Relaxed structures: amorphous Sb15Te74Se11

A learned potential made each cell by melting and quenching, and DFT then relaxed it at 0 K.

A cell of the glass, with its volume free (Sb14Se11Te72), relaxed in r2SCAN+rVV10:
97
Lattice="15.0262 0 0 0 15.0262 0 0 0 15.0262" pbc="T T T"
Te 10.723 9.361 0.31
Sb 7.783 3.458 0.413
Te 5.471 12.782 0.502
Te 12.045 5.874 0.662
Sb 4.769 6.279 0.714
Sb 2.73 3.098 0.818
Te 3.32 10.206 0.808
Te 7.927 6.213 1.065
Te 7.188 14.873 1.187
Te 0.289 12.756 1.418
Te 1.802 6.092 1.458
Te 7.272 10.913 1.676
Te 13.565 7.85 1.82
Te 10.583 13.428 1.767
Se 9.581 2.603 2.132
Te 12.614 0.106 2.49
Te 2.483 14.232 2.462
Te 4.861 3.377 2.695
Te 5.062 8.853 2.771
Te 9.621 8.978 2.821
Te 1.209 10.246 2.812
Te 0.596 1.763 3.22
Te 5.602 0.211 3.541
Sb 10.315 4.737 3.538
Te 2.486 7.601 3.708
Te 14.094 4.167 3.759
Te 7.604 5.699 3.95
Te 13.092 10.818 3.935
Te 13.986 13.419 4.341
Te 12.217 7.754 4.444
Te 9.343 14.311 4.671
Sb 8.125 1.842 4.761
Te 6.742 12.891 4.841
Te 3.683 4.739 5
Te 10.497 11.045 5.176
Te 3.923 11.935 5.505
Se 10.363 3.106 5.623
Sb 1.556 2.161 6.064
Te 14.447 7.475 6.147
Te 5.021 9.48 6.109
Te 3.798 0.365 6.229
Te 7.879 9.895 6.223
Te 13.703 3.903 6.492
Sb 12.92 1.126 6.614
Te 7.063 5.324 6.91
Te 5.252 3.083 6.952
Se 0.427 11.26 7.316
Te 11.652 12.653 7.335
Te 10.31 6.649 7.373
Se 0.238 0.38 7.508
Te 2.466 6.278 7.514
Te 7.535 1.29 7.57
Sb 9.116 3.786 8.241
Te 9.251 13.326 8.522
Sb 14.55 9.185 8.613
Te 1.344 3.988 8.78
Te 12.651 6.38 8.878
Te 8.571 8.476 8.932
Te 4.255 9.317 9.046
Te 11.597 1.325 9.144
Te 5.279 13.177 9.131
Te 3.936 0.613 9.391
Sb 1.249 12.427 9.484
Te 12.152 10.566 9.606
Te 4.418 6.54 9.669
Te 6.639 10.398 10.225
Te 7.099 3.746 10.446
Te 13.839 13.342 10.65
Te 13.199 2.914 10.725
Se 3.009 3.84 10.706
Se 0.209 6.729 10.763
Se 1.281 10.176 10.916
Te 11.348 5.048 10.959
Te 9.246 11.894 11.08
Te 0.418 0.534 11.498
Te 9.028 7.622 11.719
Te 11.89 9.012 12.016
Sb 5.395 12.981 11.958
Te 8.59 2.093 12.08
Te 6.436 6.371 12.14
Te 4.77 0.754 12.155
Se 7.91 13.708 12.263
Sb 2.118 5.801 12.354
Sb 14.47 10.701 12.772
Te 11.186 14.86 12.913
Sb 13.659 6.51 12.966
Se 9.598 3.882 13.607
Te 4.851 8.267 13.649
Se 0.301 4.475 13.67
Se 4.364 4.199 14.045
Te 1.704 12.087 14.037
Te 15.001 0.695 14.219
Te 8.133 9.704 14.237
Te 0.362 8.435 14.276
Te 12.403 1.757 14.419
Te 11.707 12.489 14.369
Te 3.304 0.295 14.959

A cell of the glass, with its volume free (Sb16Se11Te76), relaxed in r2SCAN+rVV10:
103
Lattice="15.4582 0 0 0 15.4582 0 0 0 15.4582" pbc="T T T"
Se 6.322 14.282 0.02
Te 8.955 8.17 0.247
Te 12.243 9.085 0.166
Te 10.998 13.151 0.227
Se 6.362 2.173 0.762
Te 6.354 7.11 0.826
Sb 3.335 12.281 0.794
Se 1.065 10.972 0.887
Se 2.659 3.97 1.026
Te 2.976 8.032 1.377
Te 12.88 11.344 1.625
Se 14.477 3.281 1.702
Te 0.275 7.276 1.832
Sb 5.096 4.077 2.146
Te 12.5 6.989 2.1
Te 3.306 0.279 2.212
Te 14.53 14.671 2.194
Te 9.019 10.075 2.441
Te 6.482 11.259 2.558
Sb 6.785 14.089 2.587
Te 9.626 14.257 2.834
Te 8.326 4.451 2.884
Sb 1.226 3.269 3.092
Te 1.369 14.314 3.687
Te 11.414 1.86 3.76
Te 6.585 7.961 3.926
Te 4.65 1.994 4.063
Te 2.755 9.839 4.141
Te 0.726 5.866 4.158
Te 0.04 10.685 4.179
Te 11.448 8.273 4.305
Sb 8.611 2.058 4.398
Te 11.947 4.507 4.417
Te 4.424 6.376 4.676
Te 9.454 12.041 4.95
Sb 8.477 5.81 5.364
Te 3.655 12.942 5.826
Se 13.098 13.975 5.786
Se 14.568 1.737 5.852
Te 6.06 4.664 6.283
Sb 14.001 4.244 6.448
Te 9.005 9.484 6.423
Te 6.703 14.421 6.354
Se 8.954 3.368 6.618
Te 13.153 7.675 6.57
Sb 12.21 0.859 6.704
Te 2.511 3.945 6.661
Te 14.738 10.101 6.692
Te 6.145 9.92 6.772
Te 3.01 10.294 6.938
Sb 11.64 12.173 6.875
Te 3.479 1.207 7.419
Te 2.841 7.24 7.413
Te 8.788 0.176 7.699
Te 0.365 13.312 8.147
Te 4.552 13.925 8.274
Sb 0.626 1.102 8.639
Te 12.22 3.588 8.579
Te 10.312 6.509 8.598
Sb 5.656 7.133 8.672
Te 10.011 13.429 8.838
Te 0.918 4.035 8.988
Te 10.013 9.263 9.084
Te 6.433 11.209 9.249
Te 5.123 2.234 9.416
Te 14.435 7.334 9.425
Te 13.147 0.712 9.551
Te 2.36 12.209 9.685
Te 1.83 7.131 10.081
Te 8.119 5.71 10.157
Te 13.964 13.445 10.242
Te 13.909 9.945 10.421
Te 5.198 9.108 10.67
Te 4.433 5.902 10.986
Se 1.449 0.677 11.105
Te 9.665 2.442 11.085
Sb 3.001 2.791 11.3
Te 14.481 3.628 11.52
Te 12.211 5.329 11.899
Te 10.058 11.246 11.947
Te 4.239 14.324 11.887
Te 10.577 15.416 11.934
Te 6.8 13.331 11.995
Te 10.977 8.545 12.053
Te 0.576 10.322 12.086
Te 6.997 2.043 12.186
Te 8.574 7.214 12.673
Te 12.206 12.456 13.11
Te 4.302 1.248 13.43
Te 0.66 4.229 13.627
Te 0.172 7.981 13.64
Te 5.978 5.596 13.917
Te 13.318 0.952 14.047
Te 2.797 7.427 14.094
Se 4.393 10.998 14.244
Te 9.411 15.438 14.413
Sb 7.801 3.482 14.503
Sb 6.799 11.889 14.538
Te 12.187 5.159 14.59
Se 2.084 14.19 15.014
Te 11.282 2.509 15.086
Sb 0.198 1.923 15.313
Sb 15.171 12.992 15.429

A cell of the glass, with its volume free (Sb14Se11Te72), relaxed in r2SCAN+rVV10:
97
Lattice="15.1484 0 0 0 15.1484 0 0 0 15.1484" pbc="T T T"
Te 8.963 0.633 0.532
Te 13.016 5.952 0.907
Sb 13.068 2.713 1.044
Te 9.101 12.886 1.04
Te 6.22 0.694 1.186
Te 3.809 9.394 1.433
Te 12.836 14.917 1.519
Se 1.048 12.116 1.598
Se 0.443 2.867 1.701
Te 10.258 6.096 1.703
Sb 0.593 0.261 1.886
Te 1.808 6.713 1.943
Te 7.986 9.825 1.871
Te 14.44 10.292 2.019
Te 4.988 11.917 2.229
Te 7.258 6.893 2.329
Te 10.761 8.986 2.8
Se 6.648 4.316 3.032
Se 3.18 0.07 3.122
Se 11.988 3.128 3.397
Te 11.468 11.768 3.522
Te 12.987 7.035 3.697
Sb 0.419 8.384 3.826
Sb 2.445 12.821 3.791
Sb 11.458 0.639 3.944
Sb 3.86 6.479 4.085
Te 3.368 9.519 4.165
Te 7.835 1.415 4.267
Te 7.371 13.79 4.434
Te 0.518 0.062 4.726
Se 3.708 3.761 4.817
Te 8.246 7.596 5.047
Te 14.919 3.914 5.343
Te 9.703 12.751 5.509
Sb 6.417 4.149 5.647
Te 9.449 4.84 5.648
Te 14.39 11.149 5.717
Se 13.255 15.1 5.729
Se 6.084 6.785 6.216
Se 2.41 6.887 6.184
Te 5.759 10.465 6.249
Te 9.76 1.895 6.287
Te 4.698 13.027 6.539
Sb 2.154 4.317 6.832
Te 1.307 10.266 7.322
Te 2.764 1.099 7.426
Te 12.096 11.254 7.378
Te 13.551 2.978 7.512
Te 13.531 7.495 7.579
Te 10.77 8.192 7.757
Te 8.034 10.449 7.912
Te 5.447 1.374 8.437
Te 9.599 5.726 8.396
Te 2.715 12.326 8.44
Te 8.163 13.858 8.696
Te 5.01 4.075 9.233
Te 13.533 5.311 9.213
Te 8.357 1.354 9.655
Te 1.483 6.47 9.735
Te 14.648 14.133 9.693
Te 1.386 1.725 9.822
Te 13.284 11.623 9.871
Te 3.813 8.042 10.097
Te 6.189 12.984 10.508
Sb 7.175 10.305 10.611
Sb 12.08 14.882 10.686
Te 12.576 2.577 10.946
Te 15.102 8.502 10.891
Sb 11.111 9.237 11.144
Te 6.942 4.227 11.167
Te 9.028 7.329 11.179
Se 9.499 11.273 11.271
Te 3.711 0.95 11.45
Te 2.071 12.344 11.709
Te 8.664 0.648 12.361
Te 2.946 4.904 12.484
Te 14.945 2.175 12.74
Te 10.311 3.158 12.884
Sb 3.682 8.013 12.893
Te 4.177 11.005 12.967
Te 12.102 5.564 13.149
Te 14.055 11.141 13.133
Se 12.399 14.877 13.245
Sb 6.19 2.354 13.3
Te 0.249 4.923 13.321
Te 0.894 8.233 13.482
Te 0.905 13.686 13.786
Te 2.438 1.036 13.901
Te 11.694 12.463 13.863
Te 11.919 9.306 13.975
Te 7.476 12.594 14.011
Te 9.666 7.024 14.052
Te 7.146 9.407 14.412
Te 6.787 6.426 14.484
Te 4.245 4.133 14.793
Te 8.21 3.562 14.971
Sb 4.986 13.551 15.053

A cell of the glass, with its volume free (Sb16Se11Te76), relaxed in r2SCAN+rVV10:
103
Lattice="15.4102 0 0 0 15.4102 0 0 0 15.4102" pbc="T T T"
Te 12.078 4.639 0.009
Te 0.546 13.394 0.128
Te 9.263 5.064 0.42
Te 4.681 11.405 0.368
Se 13.773 11.982 0.35
Te 3.785 15.223 0.397
Sb 10.549 13.335 0.473
Te 11.607 0.547 0.612
Te 11.544 9.648 0.551
Te 2.301 7.825 0.65
Te 5.436 8.715 0.742
Te 14.998 6.951 0.801
Te 8.724 9.181 0.864
Te 0.289 2.509 0.957
Sb 3.101 5.09 1.129
Te 7.843 13.969 1.149
Te 5.88 5.605 1.197
Te 8.656 2.038 2.318
Te 13.571 3.113 2.594
Te 2.634 0.901 2.738
Te 1.692 10.971 2.765
Te 6.042 2.771 2.853
Se 14.739 14.666 3.041
Sb 13.835 11.812 3.075
Sb 12.351 0.339 3.386
Te 9.139 6.302 3.403
Te 14.339 7.172 3.475
Te 12.428 9.19 3.478
Te 11.14 12.944 3.63
Te 2.794 5.029 4.03
Sb 2.105 8.351 3.99
Te 8.522 10.56 3.995
Te 6.58 12.454 4.045
Te 10.248 3.828 4.109
Te 4.97 0.446 4.214
Te 4.945 8.837 4.375
Sb 5.379 6.016 4.462
Te 2.586 12.663 4.762
Te 0.845 2.006 5.306
Te 8.989 0.512 5.558
Se 11.909 5.581 5.59
Sb 0.1 14.258 5.592
Se 8.262 6.733 5.905
Te 14.451 11.639 6.2
Sb 7.876 3.094 6.308
Se 1.611 8.786 6.537
Te 12.903 0.051 6.564
Sb 3.768 2.066 6.581
Te 6.094 12.703 6.746
Te 0.115 4.203 6.901
Sb 3.677 10.415 6.892
Sb 11.944 12.789 6.857
Te 10.955 9.371 7.028
Te 12.846 3.856 7.247
Te 8.346 10.794 7.172
Te 5.401 5.279 7.273
Se 2.559 15.239 7.445
Se 6.212 1.394 7.752
Sb 10.061 6.338 7.764
Te 9.883 15.293 8.113
Se 9.463 3.722 8.237
Te 14.242 8.81 8.277
Te 5.087 8.625 8.757
Te 3.195 5.744 8.924
Te 2.183 11.712 9.039
Te 2.582 2.974 9.205
Te 14.512 15.026 9.255
Te 3.686 13.996 9.427
Te 7.741 14.201 9.573
Te 11.957 9.631 9.684
Te 12.624 12.993 9.786
Te 8.673 11.614 9.892
Se 8.776 7.316 10.028
Te 5.155 2.166 10.171
Te 0.638 8.466 10.302
Te 0.176 5.702 10.4
Te 13.328 2.726 10.579
Te 6.787 5.868 10.568
Te 11.486 4.802 10.893
Sb 4.821 10.46 10.853
Te 8.238 1.855 11.269
Te 0.533 14.797 11.658
Te 11.604 0.785 11.924
Te 15.108 11.76 11.867
Se 6.951 9.69 12.336
Se 3.32 8.986 12.421
Te 13.517 9.432 12.385
Te 7.704 4.273 12.63
Te 3.425 2.424 12.724
Te 9.802 13.878 12.993
Te 5.738 14.104 12.957
Te 3.114 5.147 13.138
Te 12.406 6.167 13.103
Te 0.266 5.492 13.175
Te 11.119 10.549 13.227
Sb 5.55 7.782 13.374
Te 13.756 15.128 13.546
Te 14.765 2.464 13.747
Sb 7.851 0.403 13.788
Te 1.737 11.523 13.818
Te 8.822 7.286 14.187
Sb 7.094 12.058 14.45
Te 4.96 2.183 15.094

A cell of the glass, with its volume free (Sb14Se11Te72), relaxed in r2SCAN+rVV10:
97
Lattice="15.048 0 0 0 15.048 0 0 0 15.048" pbc="T T T"
Te 6.042 12.128 0.064
Te 14.275 3.682 0.155
Te 2.567 10.673 0.198
Te 4.166 3.88 0.307
Te 14.809 10.857 0.419
Te 9.857 9.875 0.471
Te 13.284 1.089 0.554
Te 12.271 12.975 1.131
Te 8.985 4.932 1.291
Te 4.232 6.593 1.252
Te 1.391 6.929 1.612
Te 7.747 8.537 1.575
Te 13.133 7.158 1.674
Te 9.485 13.344 1.654
Te 6.569 14.685 1.781
Te 2.634 13.53 2.207
Sb 1.382 3.78 2.26
Te 6.37 10.781 2.595
Sb 12.56 4.542 2.745
Te 9.594 0.818 2.921
Te 1.247 0.859 3.086
Te 5.563 2.763 3.094
Te 12.29 1.191 3.247
Te 14.804 10.552 3.232
Te 11.974 8.922 3.528
Te 13.57 13.018 3.611
Te 7.925 4.137 3.747
Te 3.745 9.195 3.653
Te 4.902 13.561 3.744
Se 9.866 7.3 3.837
Te 3.696 4.671 4.146
Se 14.691 4.191 4.209
Te 1.681 7.341 4.429
Te 9.979 11.629 4.663
Te 11.034 5.392 5.145
Sb 5.884 7.395 5.388
Sb 2.251 0.868 5.879
Te 8.079 13.335 5.885
Te 13.356 7.369 6.144
Te 1.502 12.825 6.074
Se 2.737 3.571 6.239
Te 4.117 11.034 6.153
Te 10.337 2.141 6.327
Se 14.777 1.319 6.434
Te 6.718 9.864 6.427
Se 7.844 6.354 6.89
Te 0.263 9.342 6.933
Te 11.39 10.998 6.969
Te 6.685 3.335 7.128
Te 3.73 6.833 7.222
Te 5.755 0.68 7.33
Te 10.032 14.603 7.337
Se 13.825 5.392 7.754
Te 10.826 8.443 7.803
Te 5.007 12.617 8.446
Te 13.657 13.24 8.489
Se 2.567 0.636 8.813
Sb 9.057 2.462 8.828
Sb 2.186 13.058 8.83
Sb 0.012 1.229 9.023
Te 4.901 4.514 9.031
Te 4.759 8.668 9.308
Sb 7.298 6.833 9.405
Te 14.668 10.558 9.37
Te 8.775 9.341 9.643
Te 1.166 3.818 9.71
Te 9.879 5.095 9.663
Sb 13.109 6.578 9.969
Te 6.309 0.372 10.251
Te 0.702 7.77 10.252
Te 11.772 1.54 10.377
Se 9.954 12.886 10.716
Sb 12.368 13.884 10.936
Te 6.068 3.092 11.304
Te 5.982 10.627 11.26
Te 3.917 6.706 11.407
Te 14.002 4.356 11.456
Sb 2.863 2.199 11.813
Te 11.763 10.457 12.138
Se 3.458 13.08 12.062
Se 0.567 0.928 12.309
Te 8.984 4.004 12.388
Sb 2.223 10.782 12.367
Te 6.378 6.221 12.552
Se 15.002 12.013 12.554
Te 9.392 9.184 12.714
Te 0.422 7.976 13.047
Te 12.73 7.968 13.076
Te 9.51 13.658 13.145
Sb 10.796 1.775 13.267
Te 2.401 4.621 13.287
Te 6.827 14.921 13.254
Te 11.558 4.586 13.636
Sb 1.739 14.117 13.719
Te 5.558 9.511 13.758
Te 4.04 0.931 14.231
Te 8.239 2.579 14.946

A cell of the glass, with its volume free (Sb16Se11Te76), relaxed in r2SCAN+rVV10:
103
Lattice="15.3608 0 0 0 15.3608 0 0 0 15.3608" pbc="T T T"
Te 12.851 8.22 0.426
Te 7.097 0.374 0.684
Sb 5.726 11.411 0.811
Te 0.162 6.803 1.024
Te 15.108 3.152 1.171
Te 2.997 6.127 1.251
Te 8.575 13.171 1.334
Te 9.521 10.291 1.432
Te 15.291 0.037 1.462
Te 10.616 5.21 1.597
Te 0.576 9.524 1.612
Te 6.888 6.875 1.74
Sb 11.965 13.148 1.715
Te 9.316 1.628 1.822
Se 3.611 11.95 2.315
Sb 3.35 9.25 2.365
Te 4.314 0.181 2.594
Te 11.423 7.581 2.766
Te 14.637 12.932 2.754
Te 13.032 3.333 3.05
Te 7.202 9.385 3.033
Te 5.405 2.857 3.201
Te 2.897 4.103 3.22
Se 11.668 0.029 3.324
Te 10.996 11.151 3.732
Te 1.911 0.758 3.967
Te 6.766 5.53 4.209
Te 14.467 9.716 4.608
Te 9.604 3.67 4.83
Te 5.898 14.081 4.835
Te 7.661 1.056 4.903
Sb 9.543 14.213 5.004
Te 14.389 2.21 5.207
Te 4.268 6.369 5.238
Sb 13.387 14.893 5.235
Te 1.383 8.441 5.427
Te 1.861 13.739 5.44
Te 0.499 5.704 5.473
Te 4.533 10.703 5.455
Te 13.154 6.127 5.624
Te 9.934 7.626 6.209
Te 5.76 8.417 6.436
Te 8.571 10.311 6.771
Te 12.178 12.199 6.923
Te 7.604 13.157 7.034
Te 13.086 9.458 7.121
Te 11.16 15.185 7.103
Se 3.796 1.659 7.365
Te 9.54 3.459 7.605
Te 2.786 11.213 7.558
Te 0.231 14.55 7.654
Sb 2.912 4.558 8.168
Te 6.931 3.742 8.545
Te 12.951 5.504 8.457
Sb 6.173 0.968 8.602
Te 4.024 13.459 8.588
Sb 10.275 6.563 8.748
Se 2.202 7.054 8.838
Sb 10.171 11.403 8.858
Te 0.564 3.272 9.098
Te 14.99 10.341 9.121
Sb 2.17 0.746 9.191
Te 6.543 7.361 9.328
Te 12.802 2.093 9.395
Te 6.842 10.135 9.79
Te 11.182 9.084 10.066
Te 13.773 14.983 10.347
Te 8.987 0.358 10.578
Te 13.286 11.874 10.637
Te 4.247 4.197 10.723
Se 4.891 0.69 10.914
Te 10.595 2.699 10.947
Se 7.49 13.119 10.924
Sb 3.668 6.995 10.97
Sb 15.12 7.559 11.168
Te 2.335 10.287 11.167
Sb 4.864 13.39 11.381
Te 12.966 5.707 11.591
Te 7.937 6.437 11.595
Te 1.51 13.164 11.74
Sb 1.301 3.661 12.332
Te 5.666 10.019 12.327
Te 0.421 0.449 12.55
Se 1.624 6.313 12.713
Se 14.283 9.092 13.098
Te 11.153 13.332 13.091
Te 7.771 0.796 13.172
Te 6.046 6.776 13.608
Sb 8.079 13.142 13.623
Te 8.992 3.882 13.781
Te 14.079 4.046 13.75
Te 8.043 10.219 13.762
Sb 1.407 9.725 13.864
Te 10.562 6.237 14.376
Te 0.983 12.455 14.393
Se 5.434 13.456 14.379
Te 11.809 11.103 14.643
Te 2.417 0.703 14.669
Se 2.615 3.227 14.715
Te 13.046 15.048 14.845
Te 11.078 1.877 15.042
Te 6.472 4.269 14.951
Se 4.292 9.349 15.252
